Relaxed structures from a DFT study of As on Se's site at the coherent twin boundary on (111) in ZnSe (F-43m)

They can include metastable forms and reference structures, such as a clean host or a free molecule. Learned potentials proposed many of the starting structures, and made any amorphous part.

A guest at one site (AsSe119Zn120, charge -1), relaxed in r2SCAN:
240
Lattice="12.0207 -6.9402 0 0 13.8803 0 0 0 32.7394" pbc="T T T"
Zn 10.014 -3.488 0.004
Zn 3.994 0.012 0.004
Zn 2.008 3.453 0.004
Zn 10.035 3.476 0.004
Zn 8.028 6.953 0.004
Zn 1.986 10.416 0.004
Zn 0 0 0.087
Se 6.015 -3.472 2.445
Se 10.021 -3.455 2.449
As 0 0 2.444
Se 4.019 -0.01 2.449
Se 8.014 0 2.442
Se 2.001 3.485 2.449
Se 6.006 3.468 2.445
Se 10.003 3.465 2.449
Se 0.001 6.946 2.445
Se 4.007 6.94 2.442
Se 8.003 6.93 2.449
Se 2.018 10.406 2.449
Zn 8.03 -4.635 3.24
Zn 6.011 -1.156 3.249
Zn 10.017 -1.157 3.249
Zn 1.926 -1.112 3.223
Zn 0.001 2.224 3.223
Zn 3.992 2.305 3.24
Zn 8.015 2.313 3.249
Zn 2.005 5.784 3.249
Zn 6.01 5.785 3.249
Zn 10.095 5.828 3.222
Zn 0.001 9.271 3.24
Zn 4.007 9.253 3.249
Se 8.021 -4.63 5.709
Se 2.019 -1.165 5.718
Se 6.015 -1.161 5.714
Se 10.02 -1.151 5.714
Se 0.001 2.331 5.718
Se 4.001 2.31 5.709
Se 8.008 2.313 5.714
Se 2.001 5.79 5.714
Se 6.007 5.779 5.714
Se 10.003 5.775 5.718
Se 0.001 9.262 5.709
Se 4.014 9.253 5.714
Zn 10.035 -5.793 6.515
Zn 4.005 -2.312 6.533
Zn 8.02 -2.317 6.521
Zn 1.987 1.147 6.515
Zn 6.004 1.154 6.521
Zn 10.019 1.164 6.521
Zn 0.001 4.624 6.533
Zn 4.002 4.623 6.521
Zn 8.017 4.629 6.533
Zn 2.003 8.104 6.521
Zn 6.018 8.095 6.521
Zn 0.001 11.587 6.515
Se 10.018 -5.783 8.995
Se 4.012 -2.316 9.005
Se 8.017 -2.314 8.994
Se 2.003 1.157 8.995
Se 6.009 1.155 8.994
Se 10.017 1.159 8.994
Se 0.001 4.632 9.005
Se 4.005 4.626 8.994
Se 8.01 4.625 9.005
Se 2.005 8.1 8.994
Se 6.013 8.096 8.994
Se 0.001 11.568 8.995
Zn 8.018 -4.628 9.804
Zn 2.003 -1.156 9.803
Zn 6.014 -1.157 9.807
Zn 10.017 -1.153 9.808
Zn 0 2.313 9.803
Zn 4.004 2.312 9.805
Zn 8.012 2.311 9.807
Zn 2.005 5.787 9.808
Zn 6.008 5.783 9.807
Zn 10.018 5.784 9.803
Zn 0 9.258 9.804
Zn 4.01 9.252 9.807
Se 8.014 -4.626 12.268
Se 2.004 -1.156 12.268
Se 6.012 -1.156 12.27
Se 10.017 -1.156 12.27
Se 0 2.314 12.268
Se 4.008 2.314 12.268
Se 8.014 2.312 12.27
Se 2.005 5.785 12.27
Se 6.01 5.784 12.27
Se 10.018 5.784 12.268
Se 0.001 9.254 12.268
Se 4.008 9.253 12.27
Zn 6.011 -3.47 13.08
Zn 10.018 -3.47 13.079
Zn 0 0 13.08
Zn 4.007 0 13.079
Zn 8.014 0 13.084
Zn 2.003 3.47 13.079
Zn 6.011 3.47 13.08
Zn 10.018 3.471 13.079
Zn 0 6.941 13.08
Zn 4.007 6.94 13.084
Zn 8.015 6.94 13.079
Zn 2.004 10.411 13.079
Se 6.011 -3.47 15.54
Se 10.018 -3.47 15.539
Se 0 0 15.54
Se 4.007 0 15.539
Se 8.014 0 15.542
Se 2.004 3.47 15.539
Se 6.011 3.47 15.54
Se 10.018 3.47 15.539
Se 0 6.94 15.54
Se 4.007 6.94 15.542
Se 8.014 6.94 15.539
Se 2.004 10.411 15.539
Zn 10.018 -5.783 16.355
Zn 4.007 -2.313 16.356
Zn 8.014 -2.314 16.356
Zn 2.004 1.157 16.355
Zn 6.01 1.157 16.356
Zn 10.018 1.157 16.356
Zn 0 4.627 16.356
Zn 4.007 4.626 16.356
Zn 8.014 4.627 16.356
Zn 2.003 8.098 16.356
Zn 6.011 8.097 16.356
Zn 0 11.567 16.355
Se 10.018 -5.783 18.811
Se 4.007 -2.313 18.811
Se 8.014 -2.313 18.811
Se 2.004 1.157 18.811
Se 6.01 1.157 18.811
Se 10.018 1.157 18.811
Se 0 4.627 18.811
Se 4.007 4.627 18.811
Se 8.014 4.627 18.811
Se 2.004 8.097 18.811
Se 6.011 8.097 18.811
Se 0 11.567 18.811
Zn 8.014 -4.627 19.632
Zn 2.004 -1.157 19.631
Zn 6.011 -1.156 19.631
Zn 10.017 -1.156 19.631
Zn 0 2.314 19.631
Zn 4.007 2.314 19.632
Zn 8.014 2.313 19.631
Zn 2.004 5.784 19.631
Zn 6.01 5.784 19.631
Zn 10.018 5.784 19.631
Zn 0 9.254 19.631
Zn 4.007 9.253 19.631
Se 8.013 -4.626 22.082
Se 2.004 -1.157 22.081
Se 6.011 -1.156 22.081
Se 10.017 -1.156 22.081
Se 0 2.314 22.081
Se 4.008 2.314 22.082
Se 8.014 2.313 22.081
Se 2.004 5.784 22.081
Se 6.01 5.784 22.081
Se 10.017 5.784 22.081
Se 0 9.253 22.082
Se 4.007 9.253 22.081
Zn 6.009 -3.469 22.911
Zn 10.017 -3.47 22.911
Zn 0 0 22.912
Zn 4.007 0 22.911
Zn 8.014 0 22.914
Zn 2.004 3.471 22.911
Zn 6.012 3.471 22.911
Zn 10.017 3.47 22.911
Zn 0 6.939 22.911
Zn 4.007 6.94 22.914
Zn 8.014 6.94 22.911
Zn 2.004 10.41 22.911
Se 6.007 -3.468 25.363
Se 10.017 -3.47 25.363
Se 0 0 25.363
Se 4.007 0.001 25.363
Se 8.014 0 25.367
Se 2.004 3.47 25.363
Se 6.014 3.472 25.363
Se 10.018 3.47 25.363
Se 0 6.936 25.363
Se 4.007 6.94 25.367
Se 8.014 6.941 25.363
Se 2.003 10.41 25.363
Zn 8.011 -4.625 26.189
Zn 2.004 -1.157 26.194
Zn 6.009 -1.155 26.197
Zn 10.017 -1.158 26.197
Zn 0 2.314 26.194
Zn 4.011 2.316 26.189
Zn 8.016 2.314 26.197
Zn 2.004 5.782 26.197
Zn 6.012 5.785 26.197
Zn 10.017 5.783 26.194
Zn 0 9.25 26.189
Zn 4.006 9.254 26.197
Se 8.008 -4.623 28.63
Se 2.002 -1.156 28.634
Se 6.008 -1.155 28.64
Se 10.018 -1.16 28.64
Se 0 2.312 28.634
Se 4.014 2.317 28.63
Se 8.017 2.315 28.64
Se 2.004 5.78 28.64
Se 6.014 5.785 28.64
Se 10.019 5.784 28.634
Se 0 9.246 28.63
Se 4.004 9.255 28.64
Zn 10.011 -5.779 29.466
Zn 4.002 -2.31 29.473
Zn 8.011 -2.314 29.468
Zn 2.011 1.161 29.466
Zn 6.012 1.16 29.468
Zn 10.02 1.154 29.468
Zn 0 4.62 29.473
Zn 4.01 4.626 29.468
Zn 8.02 4.63 29.473
Zn 2.002 8.095 29.468
Zn 6.01 8.1 29.468
Zn 0 11.559 29.466
Se 10.019 -5.784 31.893
Se 4 -2.309 31.916
Se 8.012 -2.314 31.911
Se 2.003 1.156 31.893
Se 6.011 1.159 31.911
Se 10.019 1.156 31.911
Se 0 4.619 31.916
Se 4.009 4.626 31.911
Se 8.021 4.631 31.916
Se 2.002 8.096 31.911
Se 6.01 8.099 31.911
Se 0 11.569 31.893
Zn 6.004 -3.466 32.734
Zn 8.014 0 32.731
Zn 6.018 3.474 32.734
Zn 0 6.932 32.733
Zn 4.007 6.94 32.731

A guest at one site (AsSe119Zn120, charge -1), relaxed in r2SCAN:
240
Lattice="12.0207 -6.9402 0 0 13.8803 0 0 0 32.7394" pbc="T T T"
Se 6.01 -3.47 2.441
Se 10.017 -3.47 2.441
Se 0 0 2.441
Se 4.007 0 2.441
Se 8.014 0 2.439
Se 2.004 3.47 2.441
Se 6.011 3.47 2.441
Se 10.018 3.47 2.441
Se 0 6.94 2.441
Se 4.007 6.94 2.439
Se 8.014 6.94 2.441
Se 2.004 10.41 2.441
Zn 8.014 -4.626 3.265
Zn 2.004 -1.156 3.265
Zn 6.011 -1.156 3.265
Zn 10.017 -1.156 3.265
Zn 0 2.313 3.265
Zn 4.008 2.314 3.265
Zn 8.014 2.313 3.265
Zn 2.004 5.784 3.265
Zn 6.01 5.784 3.265
Zn 10.018 5.784 3.265
Zn 0 9.253 3.265
Zn 4.007 9.253 3.265
Se 8.013 -4.626 5.712
Se 2.004 -1.157 5.711
Se 6.013 -1.156 5.711
Se 10.016 -1.155 5.711
Se 0 2.314 5.711
Se 4.008 2.314 5.712
Se 8.014 2.312 5.711
Se 2.005 5.785 5.711
Se 6.009 5.784 5.711
Se 10.017 5.783 5.711
Se 0 9.253 5.712
Se 4.008 9.252 5.711
Zn 10.017 -5.783 6.546
Zn 4.01 -2.315 6.541
Zn 8.015 -2.314 6.548
Zn 2.005 1.157 6.546
Zn 6.01 1.157 6.548
Zn 10.018 1.158 6.548
Zn 0 4.63 6.541
Zn 4.007 4.626 6.548
Zn 8.012 4.626 6.541
Zn 2.004 8.098 6.548
Zn 6.011 8.097 6.548
Zn 0 11.566 6.546
Se 10.019 -5.784 8.992
Se 4.014 -2.317 8.987
Se 8.017 -2.315 8.998
Se 2.002 1.156 8.992
Se 6.008 1.155 8.998
Se 10.017 1.16 8.998
Se 0 4.634 8.987
Se 4.004 4.625 8.998
Se 8.008 4.623 8.988
Se 2.004 8.1 8.998
Se 6.013 8.095 8.998
Se 0 11.569 8.992
Zn 8.02 -4.63 9.832
Zn 2.011 -1.161 9.826
Zn 6.012 -1.16 9.828
Zn 10.02 -1.154 9.828
Zn 0 2.322 9.826
Zn 4.002 2.31 9.832
Zn 8.011 2.314 9.828
Zn 2.002 5.786 9.828
Zn 6.01 5.781 9.828
Zn 10.011 5.779 9.826
Zn 0 9.26 9.832
Zn 4.01 9.254 9.828
Se 8.021 -4.631 12.274
Se 2.002 -1.156 12.252
Se 6.011 -1.158 12.27
Se 10.019 -1.156 12.27
Se 0 2.312 12.252
Se 4 2.31 12.274
Se 8.013 2.314 12.27
Se 2.002 5.785 12.27
Se 6.011 5.782 12.27
Se 10.019 5.784 12.252
Se 0 9.262 12.274
Se 4.009 9.254 12.27
Zn 6.018 -3.474 13.092
Zn 10.035 -3.476 13.102
Zn 3.993 -0.012 13.102
Zn 8.014 0 13.089
Zn 1.986 3.464 13.102
Zn 6.004 3.466 13.092
Zn 10.014 3.488 13.102
Zn 0 6.948 13.092
Zn 4.007 6.94 13.089
Zn 8.028 6.928 13.103
Zn 2.007 10.428 13.102
Zn 0 0 13.186
Se 6.006 -3.467 15.543
Se 10.003 -3.465 15.547
As 0 0 15.542
Se 4.019 0.01 15.547
Se 8.014 0 15.54
Se 2.018 3.475 15.547
Se 6.015 3.473 15.543
Se 10.021 3.455 15.547
Se 0 6.935 15.543
Se 4.007 6.94 15.54
Se 8.003 6.95 15.547
Se 2 10.395 15.547
Zn 10.095 -5.828 16.321
Zn 3.992 -2.305 16.338
Zn 8.014 -2.312 16.347
Zn 1.926 1.112 16.321
Zn 6.011 1.156 16.347
Zn 10.016 1.156 16.348
Zn 0 4.609 16.338
Zn 4.007 4.628 16.347
Zn 8.029 4.635 16.338
Zn 2.004 8.097 16.347
Zn 6.01 8.096 16.347
Zn 0 11.657 16.321
Se 10.002 -5.775 18.817
Se 4 -2.309 18.807
Se 8.008 -2.313 18.812
Se 2.019 1.165 18.817
Se 6.014 1.162 18.812
Se 10.02 1.151 18.812
Se 0 4.618 18.807
Se 4.013 4.628 18.812
Se 8.021 4.631 18.807
Se 2.001 8.091 18.812
Se 6.007 8.102 18.812
Se 0 11.549 18.817
Zn 8.016 -4.628 19.626
Zn 6.003 -1.154 19.613
Zn 10.019 -1.164 19.614
Zn 1.986 -1.147 19.609
Zn 0 2.294 19.609
Zn 4.005 2.312 19.626
Zn 8.019 2.318 19.613
Zn 2.002 5.776 19.613
Zn 6.018 5.786 19.614
Zn 10.034 5.793 19.609
Zn 0 9.256 19.626
Zn 4.001 9.258 19.613
Se 8.008 -4.623 22.092
Se 2.003 -1.157 22.082
Se 6.008 -1.155 22.081
Se 10.017 -1.16 22.081
Se 0 2.313 22.082
Se 4.013 2.317 22.091
Se 8.017 2.315 22.081
Se 2.004 5.78 22.081
Se 6.013 5.785 22.081
Se 10.017 5.784 22.082
Se 0 9.246 22.092
Se 4.004 9.255 22.081
Zn 6.005 -3.467 22.899
Zn 10.018 -3.474 22.896
Zn 0 0 22.896
Zn 4.003 0.001 22.897
Zn 8.014 0 22.893
Zn 2.002 3.467 22.897
Zn 6.015 3.473 22.899
Zn 10.02 3.472 22.896
Zn 0 6.934 22.899
Zn 4.007 6.94 22.893
Zn 8.017 6.941 22.896
Zn 2.001 10.413 22.896
Se 6.008 -3.469 25.368
Se 10.017 -3.47 25.367
Se 0 0 25.366
Se 4.007 0 25.367
Se 8.014 0 25.363
Se 2.004 3.47 25.367
Se 6.012 3.471 25.368
Se 10.018 3.47 25.367
Se 0 6.938 25.368
Se 4.007 6.94 25.363
Se 8.014 6.94 25.367
Se 2.003 10.41 25.367
Zn 8.013 -4.626 26.179
Zn 2.003 -1.156 26.18
Zn 6.01 -1.155 26.18
Zn 10.016 -1.157 26.18
Zn 0 2.313 26.18
Zn 4.008 2.314 26.179
Zn 8.015 2.313 26.18
Zn 2.005 5.783 26.18
Zn 6.011 5.785 26.18
Zn 10.018 5.784 26.18
Zn 0 9.253 26.179
Zn 4.006 9.253 26.18
Se 8.014 -4.627 28.638
Se 2.004 -1.157 28.638
Se 6.011 -1.156 28.638
Se 10.017 -1.157 28.638
Se 0 2.313 28.638
Se 4.007 2.314 28.638
Se 8.014 2.313 28.638
Se 2.004 5.783 28.638
Se 6.01 5.784 28.638
Se 10.017 5.784 28.638
Se 0 9.253 28.638
Se 4.007 9.253 28.638
Zn 10.017 -5.783 29.454
Zn 4.007 -2.313 29.454
Zn 8.014 -2.314 29.454
Zn 2.004 1.157 29.454
Zn 6.01 1.157 29.454
Zn 10.018 1.157 29.454
Zn 0 4.627 29.454
Zn 4.007 4.627 29.454
Zn 8.014 4.627 29.454
Zn 2.003 8.097 29.454
Zn 6.011 8.097 29.454
Zn 0 11.567 29.454
Se 10.017 -5.783 31.909
Se 4.007 -2.313 31.909
Se 8.014 -2.314 31.909
Se 2.004 1.157 31.909
Se 6.01 1.157 31.909
Se 10.018 1.157 31.909
Se 0 4.627 31.909
Se 4.007 4.627 31.909
Se 8.014 4.627 31.909
Se 2.003 8.097 31.909
Se 6.011 8.097 31.909
Se 0 11.567 31.909
Zn 6.01 -3.47 32.73
Zn 10.017 -3.47 32.73
Zn 0 0 32.729
Zn 4.007 0 32.73
Zn 8.014 0 32.728
Zn 2.004 3.47 32.73
Zn 6.011 3.47 32.73
Zn 10.017 3.47 32.73
Zn 0 6.94 32.73
Zn 4.007 6.94 32.728
Zn 8.014 6.94 32.73
Zn 2.004 10.41 32.73
